Relaxed structures: Fm-3m PbTe(100) on R-3m NaRhO2(10-14)

2 cells of PbTe(100) on 2 of NaRhO2(10-14), with [010] along [20-2-1]; the film is strained by −4.4% and −4.8% in the plane and −0.1% along its normal. The learned potential PET-MAD placed the film on the substrate, for up to three pairs of terminations. DFT then relaxed up to 6 Å on each side of the interface, with the rest of the substrate held and the rest of the film rigid, and the same atoms of each slab alone.

The interface (18 Na, 36 O, 14 Pb, 18 Rh and 14 Te atoms), relaxed in r2SCAN+rVV10:
100
Lattice="0 6.1989 0 -6.2216 0 0 0 0 53.76" pbc="T T F"
O -4.672 1.681 6.728
O -1.561 1.681 6.728
Na -3.113 6.116 6.692
Na -0.003 6.116 6.692
Rh -3.118 2.977 6.856
Rh -0.007 2.977 6.856
O -4.673 4.363 6.945
O -1.562 4.363 6.945
O -3.113 3.203 8.843
O -0.002 3.203 8.843
Na -4.669 1.426 8.997
Na -1.558 1.426 8.997
Rh -4.669 4.56 9.002
Rh -1.559 4.56 9.002
O -3.114 5.905 9.126
O -0.003 5.905 9.126
O -4.667 4.761 11.078
O -1.556 4.761 11.078
Na -3.111 3.026 11.198
Na -0.001 3.026 11.198
Rh -3.112 6.125 11.188
Rh -0.001 6.125 11.188
O -4.666 1.29 11.313
O -1.555 1.29 11.313
O -3.111 0.134 13.238
O 0 0.134 13.238
Rh -4.666 1.493 13.373
Rh -1.555 1.493 13.373
Na -4.666 4.592 13.373
Na -1.555 4.592 13.373
O -3.111 2.852 13.509
O 0 2.852 13.509
O -4.666 1.695 15.433
O -1.555 1.695 15.433
Rh -3.111 3.054 15.569
Rh 0 3.054 15.569
Na -3.111 6.153 15.569
Na 0 6.153 15.569
O -4.666 4.413 15.705
O -1.555 4.413 15.705
O -3.111 3.256 17.629
O 0 3.256 17.629
Na -4.666 1.516 17.765
Na -1.555 1.516 17.765
Rh -4.666 4.615 17.765
Rh -1.555 4.615 17.765
O -3.111 5.974 17.9
O 0 5.974 17.9
O -4.664 4.809 19.823
O -1.556 4.809 19.823
Na -6.221 3.064 19.972
Na -3.11 3.06 19.953
Rh -6.221 6.168 19.959
Rh -3.11 6.169 19.96
O -4.666 1.321 20.088
O -1.554 1.321 20.088
O -6.22 0.187 22.017
O -3.109 0.17 22.017
Rh -4.666 1.519 22.169
Rh -1.552 1.52 22.169
Na -4.666 4.626 22.168
Na -1.552 4.625 22.167
O -3.109 2.821 22.32
O -6.22 2.882 22.337
O -4.666 1.686 24.2
O -1.55 1.686 24.2
Rh -6.218 3.045 24.426
Rh -3.107 3.09 24.36
Na -6.22 6.121 24.373
O -4.653 4.369 24.456
O -1.562 4.367 24.456
Na -3.108 6.138 24.461
Pb -3.102 2.868 27.04
Te -6.211 2.916 27.162
Pb -6.198 5.973 27.628
Te -3.09 6.036 27.587
Pb -6.204 2.918 30.63
Te -3.093 2.938 30.567
Te -6.202 6.016 30.678
Pb -3.091 6.034 30.665
Te -6.203 2.921 33.909
Pb -3.092 2.921 33.909
Pb -6.203 6.021 33.909
Te -3.092 6.021 33.909
Pb -6.203 2.921 37.159
Te -3.092 2.921 37.159
Te -6.203 6.021 37.159
Pb -3.092 6.021 37.159
Te -6.203 2.921 40.409
Pb -3.092 2.921 40.409
Pb -6.203 6.021 40.409
Te -3.092 6.021 40.409
Te -3.09 2.916 43.628
Te -6.2 6.016 43.628
Pb -6.201 2.919 43.888
Pb -3.09 6.019 43.888
Pb -3.091 2.925 46.732
Pb -6.202 6.025 46.732
Te -6.203 2.92 47.07
Te -3.092 6.02 47.07

The strained slab of Fm-3m PbTe(100) alone (14 Pb and 14 Te atoms), relaxed in r2SCAN+rVV10:
28
Lattice="0 6.1989 0 -6.2216 0 0 0 0 33.6" pbc="T T F"
Te -6.195 2.898 6.957
Te -3.083 5.997 6.956
Pb -3.086 2.897 7.188
Pb -6.196 5.997 7.188
Pb -6.193 2.895 10.143
Pb -3.083 5.995 10.142
Te -3.082 2.895 10.278
Te -6.193 5.995 10.278
Te -6.192 2.897 13.545
Pb -3.082 2.897 13.545
Pb -6.192 5.996 13.545
Te -3.082 5.996 13.545
Pb -6.192 2.897 16.794
Te -3.082 2.897 16.794
Te -6.192 5.996 16.794
Pb -3.082 5.996 16.794
Te -6.192 2.897 20.044
Pb -3.082 2.897 20.044
Pb -6.192 5.996 20.044
Te -3.082 5.996 20.044
Te -3.079 2.891 23.263
Te -6.19 5.991 23.263
Pb -6.19 2.894 23.523
Pb -3.079 5.994 23.523
Pb -3.081 2.901 26.367
Pb -6.192 6 26.367
Te -6.192 2.895 26.705
Te -3.082 5.995 26.705
